Relaxed surfaces of HfSc3B7Hg (P-31m)

Miller indices refer to the conventional cell with roughly a = 5.5 Å, c = 31.8 Å. A slab's termination, or an adsorbate's site, needn't be the most stable one. Unless it was free, the lattice is the bulk crystal's, which may come from another functional.

A (0001) slab (42 B, 6 Hf, 6 Hg and 18 Sc atoms), relaxed in RPBE:
72
Lattice="5.5071 0 0 -2.7535 4.7693 0 0 0 44.5647" pbc="T T F"
Hg 3.668 0 7.373
Hg 0.919 1.592 7.373
Hg -1.834 3.177 7.373
Sc 0 0 10.008
Sc 2.754 1.59 10.002
Sc 0 3.18 10.002
B 1.833 0 11.699
B 3.674 0 11.701
B -0.917 1.588 11.699
B 0.917 1.588 11.701
B -1.837 3.182 11.701
B 1.837 3.182 11.699
Hf 0 0 13.483
Sc 2.754 1.59 13.475
Sc 0 3.18 13.475
B 1.832 0 15.237
B 3.675 0 15.236
B -0.916 1.587 15.237
B 0.916 1.587 15.236
B -1.837 3.183 15.236
B 1.837 3.183 15.237
Hf 0 0 16.996
Sc 2.754 1.59 16.997
Sc 0 3.18 16.997
B 1.832 0 18.761
B 3.675 0 18.761
B -0.916 1.587 18.761
B 0.916 1.587 18.761
B -1.837 3.183 18.761
B 1.837 3.182 18.761
Hf 0 0 20.52
Sc 2.754 1.59 20.52
Sc 0 3.18 20.52
B 1.832 0 22.282
B 3.675 0 22.282
B -0.916 1.587 22.282
B 0.916 1.587 22.282
B -1.837 3.182 22.282
B 1.837 3.182 22.282
Hf 0 0 24.045
Sc 2.754 1.59 24.044
Sc 0 3.18 24.044
B 1.832 0 25.804
B 3.675 0 25.804
B -0.916 1.587 25.804
B 0.916 1.587 25.804
B -1.837 3.182 25.804
B 1.837 3.183 25.804
Hf 0 0 27.569
Sc 2.754 1.59 27.568
Sc 0 3.18 27.568
B 1.832 0 29.328
B 3.675 0 29.328
B -0.916 1.587 29.328
B 0.916 1.587 29.328
B -1.837 3.183 29.328
B 1.837 3.183 29.328
Hf 0 0 31.082
Sc 2.754 1.59 31.09
Sc 0 3.18 31.09
B 1.833 0 32.863
B 3.674 0 32.866
B -0.917 1.588 32.863
B 0.917 1.588 32.866
B -1.837 3.182 32.866
B 1.837 3.182 32.863
Sc 0 0 34.557
Sc 2.754 1.59 34.563
Sc 0 3.18 34.563
Hg 1.839 0 37.192
Hg -0.919 1.592 37.192
Hg 1.834 3.177 37.192

A (0001) slab with O added as an adsorbate (42 B, 6 Hf, 6 Hg, 1 O and 18 Sc atoms), relaxed in RPBE with the first 66 atoms held:
73
Lattice="5.5071 0 0 -2.7535 4.7693 0 0 0 44.5647" pbc="T T F"
Hg 3.668 0 6.123
Hg 0.919 1.592 6.123
Hg -1.834 3.177 6.123
Sc 0 0 8.758
Sc 2.754 1.59 8.752
Sc 0 3.18 8.752
B 1.833 0 10.449
B -0.917 1.588 10.449
B 1.837 3.182 10.449
B 3.674 0 10.451
B 0.917 1.588 10.451
B -1.837 3.182 10.451
Hf 0 0 12.233
Sc 2.754 1.59 12.225
Sc 0 3.18 12.225
B 1.832 0 13.987
B 3.675 0 13.986
B -0.916 1.587 13.987
B 0.916 1.587 13.986
B -1.837 3.183 13.986
B 1.837 3.183 13.987
Hf 0 0 15.746
Sc 2.754 1.59 15.747
Sc 0 3.18 15.747
B 1.832 0 17.511
B 3.675 0 17.511
B -0.916 1.587 17.511
B 0.916 1.587 17.511
B -1.837 3.183 17.511
B 1.837 3.182 17.511
Hf 0 0 19.27
Sc 2.754 1.59 19.27
Sc 0 3.18 19.27
B 1.832 0 21.032
B 3.675 0 21.032
B -0.916 1.587 21.032
B 0.916 1.587 21.032
B -1.837 3.182 21.032
B 1.837 3.182 21.032
Hf 0 0 22.795
Sc 2.754 1.59 22.794
Sc 0 3.18 22.794
B 1.832 0 24.554
B 3.675 0 24.554
B -0.916 1.587 24.554
B 0.916 1.587 24.554
B -1.837 3.182 24.554
B 1.837 3.183 24.554
Hf 0 0 26.319
Sc 2.754 1.59 26.318
Sc 0 3.18 26.318
B 1.832 0 28.078
B 3.675 0 28.078
B -0.916 1.587 28.078
B 0.916 1.587 28.078
B -1.837 3.183 28.078
B 1.837 3.183 28.078
Hf 0 0 29.832
Sc 2.754 1.59 29.84
Sc 0 3.18 29.84
B 1.833 0 31.613
B 3.674 0 31.616
B -0.917 1.588 31.613
B 0.917 1.588 31.616
B -1.837 3.182 31.616
B 1.837 3.182 31.613
Sc 0.023 0 33.298
Sc 2.743 1.609 33.298
Sc -0.01 3.16 33.298
Hg 1.849 0 35.758
Hg 4.586 1.58 35.757
Hg 1.832 3.189 35.757
O 3.677 0 37.119

A (0001) slab with O added as an adsorbate (42 B, 6 Hf, 6 Hg, 1 O and 18 Sc atoms), relaxed in RPBE with the first 66 atoms held:
73
Lattice="5.5071 0 0 -2.7535 4.7693 0 0 0 44.5647" pbc="T T F"
Hg 3.668 0 6.123
Hg 0.919 1.592 6.123
Hg -1.834 3.177 6.123
Sc 0 0 8.758
Sc 2.754 1.59 8.752
Sc 0 3.18 8.752
B 1.833 0 10.449
B -0.917 1.588 10.449
B 1.837 3.182 10.449
B 3.674 0 10.451
B 0.917 1.588 10.451
B -1.837 3.182 10.451
Hf 0 0 12.233
Sc 2.754 1.59 12.225
Sc 0 3.18 12.225
B 1.832 0 13.987
B 3.675 0 13.986
B -0.916 1.587 13.987
B 0.916 1.587 13.986
B -1.837 3.183 13.986
B 1.837 3.183 13.987
Hf 0 0 15.746
Sc 2.754 1.59 15.747
Sc 0 3.18 15.747
B 1.832 0 17.511
B 3.675 0 17.511
B -0.916 1.587 17.511
B 0.916 1.587 17.511
B -1.837 3.183 17.511
B 1.837 3.182 17.511
Hf 0 0 19.27
Sc 2.754 1.59 19.27
Sc 0 3.18 19.27
B 1.832 0 21.032
B 3.675 0 21.032
B -0.916 1.587 21.032
B 0.916 1.587 21.032
B -1.837 3.182 21.032
B 1.837 3.182 21.032
Hf 0 0 22.795
Sc 2.754 1.59 22.794
Sc 0 3.18 22.794
B 1.832 0 24.554
B 3.675 0 24.554
B -0.916 1.587 24.554
B 0.916 1.587 24.554
B -1.837 3.182 24.554
B 1.837 3.183 24.554
Hf 0 0 26.319
Sc 2.754 1.59 26.318
Sc 0 3.18 26.318
B 1.832 0 28.078
B 3.675 0 28.078
B -0.916 1.587 28.078
B 0.916 1.587 28.078
B -1.837 3.183 28.078
B 1.837 3.183 28.078
Hf 0 0 29.832
Sc 2.754 1.59 29.84
Sc 0 3.18 29.84
B 1.833 0 31.613
B 3.674 0 31.616
B -0.917 1.588 31.613
B 0.917 1.588 31.616
B -1.837 3.182 31.616
B 1.837 3.182 31.613
Sc 0 0 33.273
Sc 2.754 1.59 33.304
Sc 0 3.18 33.304
Hg 1.836 0 35.769
Hg -0.918 1.59 35.769
Hg 1.835 3.179 35.769
O 0 0 37.127
